Relaxed surfaces of SmPd3S4 (Pm-3n)

Miller indices refer to the conventional cell with roughly a = 6.7 Å. A slab's termination, or an adsorbate's site, needn't be the most stable one. Unless it was free, the lattice is the bulk crystal's, which may come from another functional.

A (211) slab (24 Pd, 32 S and 8 Sm atoms), relaxed in r2SCAN with the first 22 atoms held:
64
Lattice="9.4836 0 0 0 11.615 0 0 0 25.7263" pbc="T T F"
Pd 8.298 4.84 11.152
Pd 1.185 10.647 11.152
S 2.371 0.968 11.837
S 7.113 0.968 11.837
S 2.371 6.775 11.837
S 7.113 6.775 11.837
Pd 5.927 2.904 12.521
Pd 3.556 8.711 12.521
Sm 0 1.936 13.205
S 0 4.84 13.205
Pd 2.371 4.84 13.205
S 4.742 4.84 13.205
Sm 0 7.743 13.205
S 0 10.647 13.205
S 4.742 10.647 13.205
Pd 7.113 10.647 13.205
Pd 3.556 0.968 13.89
Pd 5.927 6.775 13.89
S 2.371 2.904 14.574
S 7.113 2.904 14.574
S 2.371 8.711 14.574
S 7.113 8.711 14.574
S 9.362 1.15 7.621
S 0.122 6.958 7.621
S 4.491 1.222 7.732
S 4.993 7.03 7.732
Pd 2.193 1.207 8.064
Sm 0.069 3.963 8.089
Pd 7.29 7.014 8.064
Sm 9.414 9.771 8.089
Pd 5.87 2.862 8.586
Pd 3.613 8.67 8.586
S 2.418 4.841 9.02
S 7.066 10.649 9.02
S 7.138 4.774 9.064
S 2.345 10.581 9.064
Pd 8.231 0.992 9.722
Pd 1.253 6.799 9.722
Sm 4.713 0.152 10.23
Sm 4.77 5.959 10.23
Pd 2.335 2.923 10.458
S 9.453 2.884 10.532
S 4.691 3.008 10.542
S 0.031 8.692 10.532
Pd 7.149 8.73 10.458
S 4.792 8.815 10.542
Pd 8.367 4.732 15.277
Pd 1.117 10.539 15.277
Pd 7.133 0.918 15.907
Sm 4.776 4.126 15.894
Pd 2.351 6.726 15.907
Sm 4.708 9.934 15.894
S 0.024 1.048 16.018
S 4.732 1.17 16.005
S 9.459 6.856 16.018
S 4.752 6.978 16.005
Pd 0.967 3.229 16.373
Pd 8.517 9.037 16.373
Pd 2.431 0.978 16.61
Pd 7.053 6.786 16.61
S 2.389 4.819 17.23
S 7.094 10.626 17.23
S 7.181 4.59 17.298
S 2.303 10.397 17.298

A (110) slab (18 Pd, 24 S and 6 Sm atoms), relaxed in r2SCAN with the first 18 atoms held:
48
Lattice="6.7059 0 0 0 9.4836 0 0 0 29.6854" pbc="T T F"
Pd 0 5.927 12.472
Pd 3.353 8.298 12.472
Sm 0 0 13.657
S 1.676 2.371 13.657
S 5.029 2.371 13.657
Sm 3.353 4.742 13.657
S 1.676 7.113 13.657
S 5.029 7.113 13.657
Pd 3.353 1.185 14.843
Pd 0 3.556 14.843
S 1.676 0 16.028
S 5.029 0 16.028
S 1.676 4.742 16.028
S 5.029 4.742 16.028
Pd 1.676 7.113 16.028
Pd 5.029 7.113 16.028
Pd 0 1.185 17.214
Pd 3.353 3.556 17.214
S 1.697 7.003 8.732
S 5.009 7.003 8.732
S 1.754 2.368 8.809
S 4.952 2.368 8.809
Sm 3.353 9.449 9.149
Sm 0 4.672 9.198
Pd 0 1.081 9.622
Pd 3.353 5.989 10.061
Pd 0 7.914 10.142
S 1.609 9.446 11.224
S 5.097 9.446 11.224
Pd 1.854 2.406 11.258
Pd 4.852 2.406 11.258
S 1.724 4.779 11.3
S 4.982 4.779 11.3
S 1.673 2.386 18.339
S 5.033 2.386 18.339
S 1.68 7.139 18.407
S 5.026 7.139 18.407
Sm 3.353 0.032 18.489
Sm 0 4.792 18.622
Pd 3.353 5.783 19.556
Pd 0 8.421 19.571
Pd 1.891 2.344 20.613
Pd 4.815 2.344 20.613
S 1.75 4.646 20.772
S 4.956 4.646 20.772
S 1.584 0.05 20.909
S 5.122 0.05 20.909
Pd 3.353 8.105 21.131

A (111) slab (36 Pd, 48 S and 12 Sm atoms), relaxed in r2SCAN:
96
Lattice="9.4836 0 0 0 16.426 0 0 0 27.075" pbc="T T F"
Sm 0.018 16.421 8.18
S 0.09 2.687 8.562
S 4.762 2.723 8.562
S 2.319 15.014 8.566
S 7.134 15.13 8.555
S 9.458 10.96 8.651
S 7.13 6.683 8.764
S 2.208 6.911 8.777
S 4.836 11.057 8.764
Pd 6.066 0.799 8.905
Pd 2.444 2.566 8.91
Pd 1.027 13.043 8.942
Pd 5.82 4.795 8.987
Pd 1.223 8.985 9.025
Pd 7.127 10.856 9.018
Sm 0.01 5.498 9.796
Sm 4.692 13.66 9.81
Pd 8.317 2.025 10.545
Pd 3.52 6.201 10.604
S 4.731 8.209 10.649
Pd 7.062 8.161 10.596
Pd 3.619 10.28 10.627
Pd 8.316 14.398 10.556
Pd 2.38 16.417 10.561
S 4.743 16.395 10.644
S 2.37 4.125 10.67
S 7.134 4.067 10.689
S 9.432 8.201 10.736
S 2.41 12.316 10.701
S 7.085 12.386 10.697
S 0.018 0.002 10.761
Sm 4.727 2.721 11.427
Sm 9.48 10.975 11.489
S 2.383 1.339 12.536
S 7.13 1.361 12.516
S 4.752 5.471 12.525
S 7.09 9.597 12.53
S 9.468 13.709 12.543
Pd 1.231 3.432 12.606
S 0.02 5.467 12.627
Pd 7.13 5.464 12.59
Pd 1.192 7.518 12.617
S 2.367 9.584 12.552
Pd 5.913 11.66 12.614
Pd 2.367 13.661 12.629
S 4.723 13.697 12.644
Pd 5.884 15.758 12.599
Sm 0 0 13.537
Sm 4.742 8.213 13.537
S 4.76 2.729 14.431
Pd 7.117 2.765 14.446
S 9.463 10.959 14.448
Pd 3.6 0.668 14.476
S 0.016 2.717 14.532
Pd 3.57 4.766 14.461
S 2.393 6.829 14.545
S 7.117 6.842 14.523
Pd 8.291 8.908 14.458
Pd 2.353 10.962 14.484
Pd 8.253 12.994 14.469
S 7.101 15.087 14.539
S 4.731 10.955 14.55
S 2.353 15.065 14.559
Sm 0.004 5.451 15.586
Sm 4.757 13.705 15.648
S 0.052 8.225 16.339
S 9.466 16.424 16.314
S 4.74 0.031 16.431
S 2.399 4.04 16.378
S 7.074 4.11 16.374
Pd 5.864 6.146 16.448
S 4.753 8.217 16.425
S 7.114 12.301 16.405
S 2.349 12.359 16.386
Pd 7.104 0.009 16.513
Pd 1.168 2.028 16.519
Pd 2.421 8.265 16.479
Pd 5.964 10.225 16.471
Pd 1.166 14.401 16.53
Sm 4.791 2.766 17.265
Sm 9.474 10.928 17.279
Pd 8.261 7.441 18.05
Pd 8.456 3.384 18.133
Pd 2.357 5.57 18.057
Pd 3.663 11.631 18.088
Pd 7.039 13.86 18.165
Pd 3.417 15.627 18.17
S 4.647 5.369 18.311
S 7.276 9.515 18.298
S 2.354 9.743 18.311
S 0.026 5.466 18.424
S 2.35 1.296 18.52
S 7.165 1.412 18.509
S 4.721 13.703 18.513
S 9.394 13.739 18.513
Sm 9.466 0.005 18.895

A (221) slab (30 Pd, 40 S and 10 Sm atoms), relaxed in r2SCAN with the first 27 atoms held:
80
Lattice="9.4836 0 0 4.7418 14.2254 0 0 0 26.6365" pbc="T T F"
Sm 4.742 0 11.642
Pd 3.556 3.556 11.642
Pd 10.669 10.669 11.642
S 2.371 1.581 12.201
S 7.113 1.581 12.201
S 4.742 8.693 12.201
Pd 7.113 8.693 12.201
S 9.484 8.693 12.201
Sm 9.484 3.161 12.759
Pd 10.669 6.718 12.759
Pd 13.04 13.83 12.759
S 2.371 4.742 13.318
S 7.113 4.742 13.318
S 4.742 11.854 13.318
Pd 7.113 11.854 13.318
S 9.484 11.854 13.318
Pd 5.927 2.766 13.877
Sm 4.742 6.322 13.877
Pd 3.556 9.879 13.877
Pd 2.371 0.79 14.436
S 4.742 0.79 14.436
S 9.484 0.79 14.436
S 7.113 7.903 14.436
S 11.854 7.903 14.436
Pd 8.298 5.927 14.995
Sm 9.484 9.484 14.995
Pd 10.669 13.04 14.995
S 2.449 3.009 7.851
S 7.204 5.012 8.546
Sm 4.501 4.656 8.612
Pd 3.503 1.116 8.686
S 2.359 6.378 8.748
S 9.499 13.354 8.84
S 4.642 13.397 8.933
Pd 7.008 7.293 9.074
Pd 11.821 13.542 9.116
Pd 10.789 4.289 9.469
Sm 9.673 7.897 9.641
Pd 8.479 11.422 9.655
S 7.108 9.474 9.9
S 11.909 9.563 9.862
S 9.504 2.426 9.987
S 4.843 2.371 10.065
Pd 7.167 2.674 10.061
Pd 1.131 0.407 10.52
Pd 3.512 7.535 10.516
Sm 4.774 11.16 10.621
Pd 7.113 5.357 11.027
S 9.485 5.521 11.047
S 4.735 5.561 11.139
S 7.107 12.679 11.119
S 11.846 12.63 11.176
S 9.505 3.952 15.465
S 11.879 11.08 15.499
Pd 2.393 4.027 15.614
S 4.767 3.968 15.576
S 7.108 11.05 15.57
Pd 8.338 2.005 16.143
Pd 5.913 9.043 16.162
Sm 4.781 12.584 16.402
S 7.124 0.068 16.561
S 9.629 7.045 16.644
Pd 2.462 7.052 16.61
S 7.13 14.216 16.645
S 4.798 7.056 16.676
Pd 8.422 12.275 17.148
Sm 4.68 1.531 17.157
Pd 6.094 5.164 17.168
Pd 11.859 10.117 17.548
S 4.672 10.168 17.778
S 9.515 10.264 17.792
S 7.087 3.103 17.898
S 2.357 3.282 17.884
Sm 9.325 4.614 18.032
Pd 8.28 8.278 17.989
Pd 0.988 1.348 18.052
Pd 11.838 13.572 18.668
S 7.304 6.348 18.787
S 9.53 13.535 18.807
S 4.639 13.717 18.896
